Relaxed crystal structures

LaCoInO5 (Pmmm), relaxed in r2SCAN+U:
{"group": "Pmmm", "cell": {"a": 3.691, "b": 5.335, "c": 5.801}, "sites": [["La", "1a", 0, 0, 0], ["Co", "1f", 0.5, 0.5, 0], ["In", "1h", 0.5, 0.5, 0.5], ["O", "1e", 0, 0.5, 0], ["O", "4v", 0.5, 0.2487, 0.2255]]}

LaCoInO5 (Pbam), relaxed in r2SCAN+U:
{"group": "Pbam", "cell": {"a": 7.781, "b": 8.874, "c": 5.912}, "sites": [["La", "4g", 0.1436, 0.171, 0], ["Co", "4f", 0, 0.5, 0.2498], ["In", "4h", 0.385, 0.3494, 0.5], ["O", "4e", 0, 0, 0.262], ["O", "4g", 0.1452, 0.4475, 0], ["O", "4h", 0.1365, 0.4384, 0.5], ["O", "8i", 0.4038, 0.1928, 0.2371]]}

LaCoInO5 (P21/c), relaxed in r2SCAN+U:
{"group": "P2_1/c", "cell": {"a": 9.474, "b": 7.142, "c": 6.859, "beta": 108.52}, "sites": [["La", "4e", 0.136, 0.1233, 0.4233], ["In", "4e", 0.5088, 0.6626, 0.2036], ["Co", "4e", 0.2146, 0.5861, 0.4614], ["O", "4e", 0.2572, 0.4083, 0.6642], ["O", "4e", 0.1056, 0.439, 0.2572], ["O", "4e", 0.3878, 0.669, 0.4442], ["O", "4e", 0.0999, 0.7619, 0.5023], ["O", "4e", 0.4046, 0.4055, 0.1055]]}

LaCoInO5 (C2/c), relaxed in r2SCAN+U:
{"group": "C2/c", "cell": {"a": 14.77, "b": 7.005, "c": 10.698, "beta": 122.2}, "sites": [["La", "8f", 0.5355, 0.7582, 0.4603], ["In", "8f", 0.1404, 0.3724, 0.8433], ["Co", "8f", 0.3102, 0.5899, 0.1914], ["O", "8f", 0.4122, 0.5002, 0.3615], ["O", "8f", 0.3736, 0.8058, 0.1778], ["O", "8f", 0.1936, 0.638, 0.1938], ["O", "8f", 0.2944, 0.4173, 0.0559], ["O", "8f", 0.0208, 0.3966, 0.8921]]}

LaCoInO5 (R-3), relaxed in r2SCAN+U:
{"group": "R-3", "cell": {"a": 5.751, "c": 40.218}, "sites": [["Co", "9e", 0.5, 0, 0], ["Co", "3b", 0, 0, 0.5], ["In", "6c", 0, 0, 0.0524], ["In", "6c", 0, 0, 0.2249], ["La", "6c", 0, 0, 0.4179], ["La", "6c", 0, 0, 0.1388], ["O", "6c", 0, 0, 0.3091], ["O", "18f", 0.1865, 0.3673, 0.0244], ["O", "18f", 0.3022, 0.0589, 0.0873], ["O", "18f", 0.413, 0.4368, 0.1405]]}

LaCoInO5 (P-1), relaxed in r2SCAN+U:
{"group": "P-1", "cell": {"a": 5.685, "b": 5.747, "c": 13.955, "alpha": 103.38, "beta": 89.57, "gamma": 119.56}, "sites": [["Co", "1c", 0, 0.5, 0], ["Co", "1e", 0.5, 0.5, 0], ["In", "1d", 0.5, 0, 0], ["In", "1f", 0.5, 0, 0.5], ["In", "2i", 0.0501, 0.0992, 0.1644], ["Co", "2i", 0.7746, 0.5497, 0.3346], ["La", "2i", 0.407, 0.8134, 0.2418], ["La", "2i", 0.1372, 0.2716, 0.4163], ["O", "2i", 0.423, 0.2641, 0.2648], ["O", "2i", 0.9971, 0.4123, 0.2656], ["O", "2i", 0.8464, 0.8394, 0.2729], ["O", "2i", 0.5777, 0.6843, 0.4196], ["O", "2i", 0.7163, 0.2922, 0.4143], ["O", "2i", 0.1088, 0.8281, 0.4194], ["O", "2i", 0.7138, 0.4188, 0.0733], ["O", "2i", 0.2039, 0.3945, 0.0739], ["O", "2i", 0.6591, 0.8498, 0.0889], ["O", "2i", 0.1889, 0.8435, 0.092]]}

LaCoInO5 (Pbam), relaxed in r2SCAN+U:
{"group": "Pbam", "cell": {"a": 7.755, "b": 8.913, "c": 6.012}, "sites": [["La", "4g", 0.1529, 0.1788, 0], ["Co", "4f", 0, 0.5, 0.2456], ["In", "4h", 0.3428, 0.3123, 0.5], ["O", "4e", 0, 0, 0.369], ["O", "4g", 0.1595, 0.4459, 0], ["O", "4h", 0.1389, 0.4499, 0.5], ["O", "8i", 0.4086, 0.2003, 0.2226]]}

LaCoInO5 (Pnma), relaxed in r2SCAN+U:
{"group": "Pnma", "cell": {"a": 10.436, "b": 3.707, "c": 11.171}, "sites": [["La", "4c", 0.1042, 0.25, 0.2017], ["In", "4c", 0.1284, 0.25, 0.5443], ["Co", "4c", 0.1881, 0.25, 0.8686], ["O", "4c", 0.4913, 0.25, 0.1016], ["O", "4c", 0.2496, 0.25, 0.0215], ["O", "4c", 0.2421, 0.25, 0.7093], ["O", "4c", 0.5191, 0.25, 0.632], ["O", "4c", 0.2585, 0.25, 0.373]]}

LaCoInO5 (P21/c), relaxed in r2SCAN+U:
{"group": "P2_1/c", "cell": {"a": 14.016, "b": 5.685, "c": 10.003, "beta": 104.06}, "sites": [["Co", "2a", 0, 0, 0], ["Co", "2b", 0.5, 0, 0], ["Co", "4e", 0.501, 0.2459, 0.2516], ["In", "4e", 0.1674, -0.0101, 0.7214], ["In", "4e", 0.3425, 0.0162, 0.4456], ["La", "4e", 0.0899, 0.0444, 0.3701], ["La", "4e", 0.2562, 0.9673, 0.0857], ["O", "4e", 0.1089, 0.1878, 0.0961], ["O", "4e", 0.0666, 0.7185, 0.0596], ["O", "4e", 0.0504, 0.0014, 0.8331], ["O", "4e", 0.2413, 0.202, 0.8814], ["O", "4e", 0.2282, 0.6711, 0.8081], ["O", "4e", 0.2499, -0.051, 0.5764], ["O", "4e", 0.4288, 0.2776, 0.5711], ["O", "4e", 0.4287, 0.7325, 0.5638], ["O", "4e", 0.4242, -0.0015, 0.2894], ["O", "4e", 0.4292, 0.0047, 0.8099]]}

LaCoInO5 (R3), relaxed in r2SCAN+U:
{"group": "R3", "cell": {"a": 5.725, "c": 40.696}, "sites": [["Co", "9b", 0.5003, 0.0004, 0], ["Co", "3a", 0, 0, 0.7741], ["In", "3a", 0, 0, 0.0525], ["In", "3a", 0, 0, 0.4971], ["In", "3a", 0, 0, 0.2237], ["In", "3a", 0, 0, 0.9465], ["La", "3a", 0, 0, 0.4146], ["La", "3a", 0, 0, 0.1366], ["La", "3a", 0, 0, 0.8597], ["La", "3a", 0, 0, 0.5856], ["O", "3a", 0, 0, 0.3096], ["O", "3a", 0, 0, 0.6901], ["O", "9b", 0.1856, 0.3661, 0.0245], ["O", "9b", 0.8146, 0.6351, 0.9758], ["O", "9b", 0.3329, 0.0878, 0.085], ["O", "9b", 0.4376, 0.4162, 0.1335], ["O", "9b", 0.2467, 0.926, 0.19], ["O", "9b", 0.3627, 0.2822, 0.2463]]}
